Relaxed crystal structures

Ho2Te3 (Fddd), relaxed in r2SCAN+rVV10:
{"group": "Fddd", "origin": 2, "cell": {"a": 8.615, "b": 12.163, "c": 25.808}, "sites": [["Ho", "16g", 0.125, 0.125, 0.0421], ["Ho", "16g", 0.125, 0.125, 0.3754], ["Te", "16e", 0.3778, 0.125, 0.125], ["Te", "32h", 0.1244, 0.3757, 0.2082]]}

Nd2Te3 (Pnma), relaxed in r2SCAN+rVV10:
{"group": "Pnma", "cell": {"a": 12.297, "b": 4.412, "c": 11.979}, "sites": [["Nd", "4c", 0.4836, 0.25, 0.1875], ["Nd", "4c", 0.6962, 0.75, 0.5016], ["Te", "4c", 0.6192, 0.75, 0.057], ["Te", "4c", 0.7254, 0.25, 0.3015], ["Te", "4c", 0.4571, 0.75, 0.3766]]}

Na3Nb3MoTe8 (P63/mmc), relaxed in r2SCAN+rVV10:
{"group": "P6_3/mmc", "cell": {"a": 7.463, "c": 16.162}, "sites": [["Na", "6g", 0.5, 0, 0], ["Mo", "2b", 0, 0, 0.25], ["Nb", "6h", 0.4978, -0.0044, 0.25], ["Te", "12k", 0.1633, 0.3266, 0.1405], ["Te", "4f", "2/3", "1/3", 0.1408]]}

Cs3Nb3MoTe8 (P63/mmc), relaxed in r2SCAN+rVV10:
{"group": "P6_3/mmc", "cell": {"a": 7.547, "c": 19.008}, "sites": [["Cs", "6g", 0.5, 0, 0], ["Mo", "2b", 0, 0, 0.25], ["Nb", "6h", 0.4984, -0.0032, 0.25], ["Te", "12k", 0.1628, 0.3256, 0.1578], ["Te", "4f", "2/3", "1/3", 0.1579]]}

Ba10ThTe24 (P422), relaxed in r2SCAN+rVV10:
{"group": "P422", "cell": {"a": 7.158, "c": 26.283}, "sites": [["Th", "1a", 0, 0, 0], ["Ba", "2g", 0, 0, 0.1663], ["Ba", "2g", 0, 0, 0.3268], ["Ba", "1b", 0, 0, 0.5], ["Ba", "2h", 0.5, 0.5, 0.1496], ["Ba", "2h", 0.5, 0.5, 0.3316], ["Ba", "1d", 0.5, 0.5, 0.5], ["Te", "8p", 0.1163, 0.3415, 0.0735], ["Te", "8p", 0.3781, 0.1526, 0.2432], ["Te", "8p", 0.1332, 0.3579, 0.4145]]}

Al2Te3 (Imm2), relaxed in r2SCAN+rVV10:
{"group": "Imm2", "cell": {"a": 4.171, "b": 12.585, "c": 6.075}, "sites": [["Al", "4d", 0, 0.3394, 0], ["Te", "2b", 0, 0.5, 0.2559], ["Te", "4d", 0, 0.1589, 0.2261]]}

GaAl3Te6 (Pm), relaxed in r2SCAN:
{"group": "Pm", "cell": {"a": 6.141, "b": 4.192, "c": 12.682, "beta": 90.01}, "sites": [["Ga", "1a", 0, 0, 0.339], ["Al", "1a", 0.0003, 0, 0.6609], ["Al", "1b", 0.5006, 0.5, 0.8399], ["Al", "1b", 0.5006, 0.5, 0.1622], ["Te", "1a", 0.251, 0, 0.5002], ["Te", "1b", 0.7497, 0.5, 0.0008], ["Te", "1a", 0.2297, 0, 0.1607], ["Te", "1a", 0.23, 0, 0.8389], ["Te", "1b", 0.7294, 0.5, 0.6616], ["Te", "1b", 0.7275, 0.5, 0.3406]]}

Al2Te3 (Cmc21), relaxed in r2SCAN:
{"group": "Cmc2_1", "cell": {"a": 4.194, "b": 22.109, "c": 6.983}, "sites": [["Al", "4a", 0, 0.5481, 0], ["Al", "4a", 0, 0.2164, 0.0168], ["Te", "4a", 0, 0.4408, 0.1357], ["Te", "4a", 0, 0.1081, 0.1594], ["Te", "4a", 0, 0.7828, 0.1299]]}

GaAlTe3 (Cmc21), relaxed in r2SCAN:
{"group": "Cmc2_1", "cell": {"a": 4.19, "b": 22.068, "c": 6.973}, "sites": [["Ga", "4a", 0, 0.5476, 0], ["Al", "4a", 0, 0.2158, 0.0245], ["Te", "4a", 0, 0.4398, 0.1356], ["Te", "4a", 0, 0.1073, 0.1652], ["Te", "4a", 0, 0.7827, 0.137]]}

InAl3Te6 (Pm), relaxed in r2SCAN:
{"group": "Pm", "cell": {"a": 6.208, "b": 4.245, "c": 12.868, "beta": 90.09}, "sites": [["In", "1a", 0, 0, 0.339], ["Al", "1a", 0.0095, 0, 0.6657], ["Al", "1b", 0.5104, 0.5, 0.8391], ["Al", "1b", 0.5024, 0.5, 0.1551], ["Te", "1a", 0.262, 0, 0.51], ["Te", "1b", 0.7561, 0.5, -0.0015], ["Te", "1a", 0.2374, 0, 0.1505], ["Te", "1a", 0.2447, 0, 0.8389], ["Te", "1b", 0.7437, 0.5, 0.6652], ["Te", "1b", 0.6985, 0.5, 0.3381]]}

GaAl3Te6 (P1), relaxed in r2SCAN+rVV10:
{"group": "P1", "cell": {"a": 8.33, "b": 7.282, "c": 6.062, "alpha": 114.6, "beta": 90, "gamma": 106.63}, "sites": [["Ga", "1a", 0.1696, 0.6784, 0.3392], ["Al", "1a", 0.6695, 0.6766, 0.334], ["Al", "1a", 0.8306, 0.3197, 0.6583], ["Al", "1a", 0.3299, 0.3212, 0.6582], ["Te", "1a", 0.2508, 0.0008, 0.7566], ["Te", "1a", 0.7499, -0.003, 0.7524], ["Te", "1a", 0.0787, 0.3142, 0.3793], ["Te", "1a", 0.5792, 0.316, 0.3814], ["Te", "1a", 0.9213, 0.6825, 0.0632], ["Te", "1a", 0.4204, 0.6828, 0.0638]]}

GaAl5Te9 (Cm), relaxed in r2SCAN:
{"group": "Im", "cell": {"a": 6.146, "b": 4.194, "c": 38.049, "beta": 90}, "sites": [["Ga", "2a", 0, 0, 0.113], ["Al", "2a", 0.0001, 0, 0.2203], ["Al", "2a", 0.0006, 0, 0.4466], ["Al", "2a", 0.0007, 0, 0.5541], ["Al", "2a", 0.0002, 0, 0.7798], ["Al", "2a", 0.0003, 0, 0.8872], ["Te", "2a", 0.2507, 0, 0.1668], ["Te", "2a", 0.2495, 0, 0.5003], ["Te", "2a", 0.2493, 0, 0.8335], ["Te", "2a", 0.2299, 0, 0.0536], ["Te", "2a", 0.23, 0, 0.2796], ["Te", "2a", 0.2301, 0, 0.3873], ["Te", "2a", 0.2278, 0, 0.6135], ["Te", "2a", 0.2295, 0, 0.7205], ["Te", "2a", 0.2302, 0, 0.9464]]}

GaAl7Te12 (Pm), relaxed in r2SCAN+rVV10:
{"group": "Pm", "cell": {"a": 6.069, "b": 4.167, "c": 25.148, "beta": 90}, "sites": [["Ga", "1a", -0.0007, 0, 0.1693], ["Al", "1a", -0.0003, 0, 0.3298], ["Al", "1a", 0, 0, 0.6697], ["Al", "1a", 0, 0, 0.8304], ["Al", "1b", 0.5003, 0.5, 0.0808], ["Al", "1b", 0.4998, 0.5, 0.4195], ["Al", "1b", 0.4999, 0.5, 0.5802], ["Al", "1b", 0.5003, 0.5, 0.92], ["Te", "1a", 0.2573, 0, 0.2497], ["Te", "1a", 0.2564, 0, 0.75], ["Te", "1b", 0.7565, 0.5, 0.0003], ["Te", "1b", 0.7562, 0.5, 0.4998], ["Te", "1a", 0.2255, 0, 0.079], ["Te", "1a", 0.2254, 0, 0.4202], ["Te", "1a", 0.2254, 0, 0.5793], ["Te", "1a", 0.2258, 0, 0.9208], ["Te", "1b", 0.7237, 0.5, 0.1714], ["Te", "1b", 0.7249, 0.5, 0.329], ["Te", "1b", 0.7255, 0.5, 0.6706], ["Te", "1b", 0.7256, 0.5, 0.8295]]}
